Relaxed surfaces of Si3Ti2Ge (Pmma)

Miller indices refer to the conventional cell with roughly a = 3.6 Å, b = 3.5 Å, c = 14.0 Å. A slab's termination, or an adsorbate's site, needn't be the most stable one. Unless it was free, the lattice is the bulk crystal's, which may come from another functional.

A (001) slab (2 Ge, 6 Si and 4 Ti atoms), relaxed in r2SCAN:
12
Lattice="3.5488 0 0 0 3.5854 0 0 0 26.742" pbc="T T F"
Ge 1.774 2.689 7.421
Ti 0 0.896 8.029
Si 1.774 0.896 9.999
Si 0 2.689 9.994
Ti 1.774 2.689 11.994
Si 0 0.896 12.581
Si 0 2.689 14.161
Ti 1.774 0.896 14.748
Si 0 0.896 16.748
Si 1.774 2.689 16.743
Ti 0 2.689 18.714
Ge 1.774 0.896 19.321

A (001) slab with H added as an adsorbate (8 Ge, 1 H, 24 Si and 16 Ti atoms), relaxed in r2SCAN with the first 24 atoms held:
49
Lattice="0 7.1709 0 -7.0977 -3.5854 0 0 0 26.742" pbc="T T F"
Ge -5.323 -0.896 6.171
Ge -1.774 -0.896 6.171
Ge -5.323 2.689 6.171
Ge -1.774 2.689 6.171
Ti -3.549 0.896 6.779
Ti 0 0.896 6.779
Ti -3.549 4.482 6.779
Ti 0 4.482 6.779
Si -5.323 -2.689 8.749
Si -3.549 -0.896 8.744
Si -5.323 0.896 8.749
Si -1.774 0.896 8.749
Si -3.549 2.689 8.744
Si 0 2.689 8.744
Si -1.774 4.482 8.749
Si 0 6.275 8.744
Ti -5.323 -0.896 10.744
Ti -1.774 -0.896 10.744
Ti -5.323 2.689 10.744
Ti -1.774 2.689 10.744
Si -3.549 0.896 11.331
Si 0 0.896 11.331
Si -3.549 4.482 11.331
Si 0 4.482 11.331
Si -3.548 -0.894 12.915
Si -3.548 2.687 12.915
Si -0.001 2.691 12.915
Si -0.001 6.273 12.915
Ti -5.323 -2.689 13.486
Ti -5.323 0.896 13.495
Ti -1.769 0.896 13.492
Ti -1.78 4.482 13.492
Si -7.096 -2.689 15.507
Si -5.323 -0.895 15.505
Si -1.774 -0.896 15.494
Si -3.545 0.896 15.5
Si -5.323 2.688 15.505
Si -1.774 2.689 15.494
Si -3.551 4.482 15.507
Si -0.004 4.482 15.5
Ti -7.093 -0.894 17.464
Ti -3.554 -0.894 17.464
Ti -7.093 2.687 17.464
Ti -3.554 2.687 17.464
Ge -1.756 0.896 18.045
Ge -1.792 4.482 18.045
Ge -5.323 0.896 18.078
Ge -5.323 -2.689 18.568
H -5.323 -2.689 20.122

A (001) slab with H added as an adsorbate (8 Ge, 1 H, 24 Si and 16 Ti atoms), relaxed in r2SCAN with the first 24 atoms held:
49
Lattice="0 7.1709 0 -7.0977 -3.5854 0 0 0 26.742" pbc="T T F"
Ge -5.323 -0.896 6.171
Ge -1.774 -0.896 6.171
Ge -5.323 2.689 6.171
Ge -1.774 2.689 6.171
Ti -3.549 0.896 6.779
Ti 0 0.896 6.779
Ti -3.549 4.482 6.779
Ti 0 4.482 6.779
Si -5.323 -2.689 8.749
Si -3.549 -0.896 8.744
Si -5.323 0.896 8.749
Si -1.774 0.896 8.749
Si -3.549 2.689 8.744
Si 0 2.689 8.744
Si -1.774 4.482 8.749
Si 0 6.275 8.744
Ti -5.323 -0.896 10.744
Ti -1.774 -0.896 10.744
Ti -5.323 2.689 10.744
Ti -1.774 2.689 10.744
Si -3.549 0.896 11.331
Si 0 0.896 11.331
Si -3.549 4.482 11.331
Si 0 4.482 11.331
Si -3.546 -0.896 12.913
Si -3.549 2.687 12.911
Si 0.001 2.689 12.906
Si -0.001 6.273 12.914
Ti -5.325 -2.689 13.493
Ti -5.325 0.894 13.497
Ti -1.769 0.903 13.494
Ti -1.775 4.475 13.494
Si -7.094 -2.691 15.502
Si -5.322 -0.895 15.495
Si -1.774 -0.894 15.488
Si -3.545 0.9 15.495
Si -5.319 2.684 15.496
Si -1.781 2.688 15.495
Si -3.549 4.48 15.494
Si -0.003 4.488 15.507
Ti -3.52 -0.907 17.43
Ti -7.095 2.666 17.44
Ti -7.069 -0.931 17.523
Ti -3.539 2.694 17.482
Ge -5.29 0.895 18.044
Ge -1.785 0.876 18.03
Ge -1.752 4.452 18.053
Ge -5.355 -2.648 18.227
H -6.381 -1.629 19.199

A (001) slab (8 Ge, 24 Si and 16 Ti atoms), relaxed in r2SCAN with the first 24 atoms held:
48
Lattice="0 7.1709 0 -7.0977 -3.5854 0 0 0 26.742" pbc="T T F"
Ge -5.323 -0.896 6.171
Ge -1.774 -0.896 6.171
Ge -5.323 2.689 6.171
Ge -1.774 2.689 6.171
Ti -3.549 0.896 6.779
Ti 0 0.896 6.779
Ti -3.549 4.482 6.779
Ti 0 4.482 6.779
Si -5.323 -2.689 8.749
Si -3.549 -0.896 8.744
Si -5.323 0.896 8.749
Si -1.774 0.896 8.749
Si -3.549 2.689 8.744
Si 0 2.689 8.744
Si -1.774 4.482 8.749
Si 0 6.275 8.744
Ti -5.323 -0.896 10.744
Ti -1.774 -0.896 10.744
Ti -5.323 2.689 10.744
Ti -1.774 2.689 10.744
Si -3.549 0.896 11.331
Si 0 0.896 11.331
Si -3.549 4.482 11.331
Si 0 4.482 11.331
Si -3.549 -0.896 12.911
Si -3.549 2.689 12.911
Si 0 2.689 12.911
Si 0 6.274 12.911
Ti -5.323 -2.689 13.498
Ti -5.323 0.896 13.499
Ti -1.775 0.896 13.499
Ti -1.774 4.482 13.499
Si -5.323 -0.896 15.494
Si -1.774 -0.896 15.494
Si -3.549 0.896 15.496
Si 0 0.896 15.496
Si -5.323 2.689 15.494
Si -1.774 2.689 15.494
Si -3.549 4.482 15.496
Si 0 4.482 15.496
Ti -3.549 -0.897 17.466
Ti -3.549 2.69 17.466
Ti 0 2.689 17.466
Ti 0 6.275 17.466
Ge -5.323 -2.689 18.063
Ge -5.323 0.896 18.06
Ge -1.775 0.896 18.061
Ge -1.774 4.482 18.061

A (001) slab with CO added as an adsorbate (1 C, 8 Ge, 1 O, 24 Si and 16 Ti atoms), relaxed in r2SCAN with the first 24 atoms held:
50
Lattice="0 7.1709 0 -7.0977 -3.5854 0 0 0 26.742" pbc="T T F"
Ge -5.323 -0.896 6.171
Ge -1.774 -0.896 6.171
Ge -5.323 2.689 6.171
Ge -1.774 2.689 6.171
Ti -3.549 0.896 6.779
Ti 0 0.896 6.779
Ti -3.549 4.482 6.779
Ti 0 4.482 6.779
Si -5.323 -2.689 8.749
Si -3.549 -0.896 8.744
Si -5.323 0.896 8.749
Si -1.774 0.896 8.749
Si -3.549 2.689 8.744
Si 0 2.689 8.744
Si -1.774 4.482 8.749
Si 0 6.275 8.744
Ti -5.323 -0.896 10.744
Ti -1.774 -0.896 10.744
Ti -5.323 2.689 10.744
Ti -1.774 2.689 10.744
Si -3.549 0.896 11.331
Si 0 0.896 11.331
Si -3.549 4.482 11.331
Si 0 4.482 11.331
Si -3.549 -0.896 12.903
Si -7.097 2.689 12.91
Si -3.549 2.689 12.911
Si -0.001 2.689 12.91
Ti -5.319 -2.684 13.499
Ti -5.319 0.892 13.499
Ti -1.778 0.892 13.499
Ti -1.778 4.487 13.499
Si -5.325 -0.896 15.492
Si -3.549 0.911 15.504
Si 0 0.896 15.485
Si -5.336 2.689 15.491
Si -1.762 2.689 15.491
Si -3.549 4.467 15.504
Si 0 4.482 15.485
Si -1.772 6.275 15.491
Ti -7.09 2.689 17.44
Ti -3.549 2.689 17.449
Ti -0.008 2.689 17.44
Ti -3.549 -0.896 17.557
Ge -5.34 0.909 18.038
Ge -1.757 0.909 18.038
Ge -5.341 4.47 18.038
Ge -1.757 4.47 18.038
C -3.551 -0.897 19.639
O -3.552 -0.897 20.786
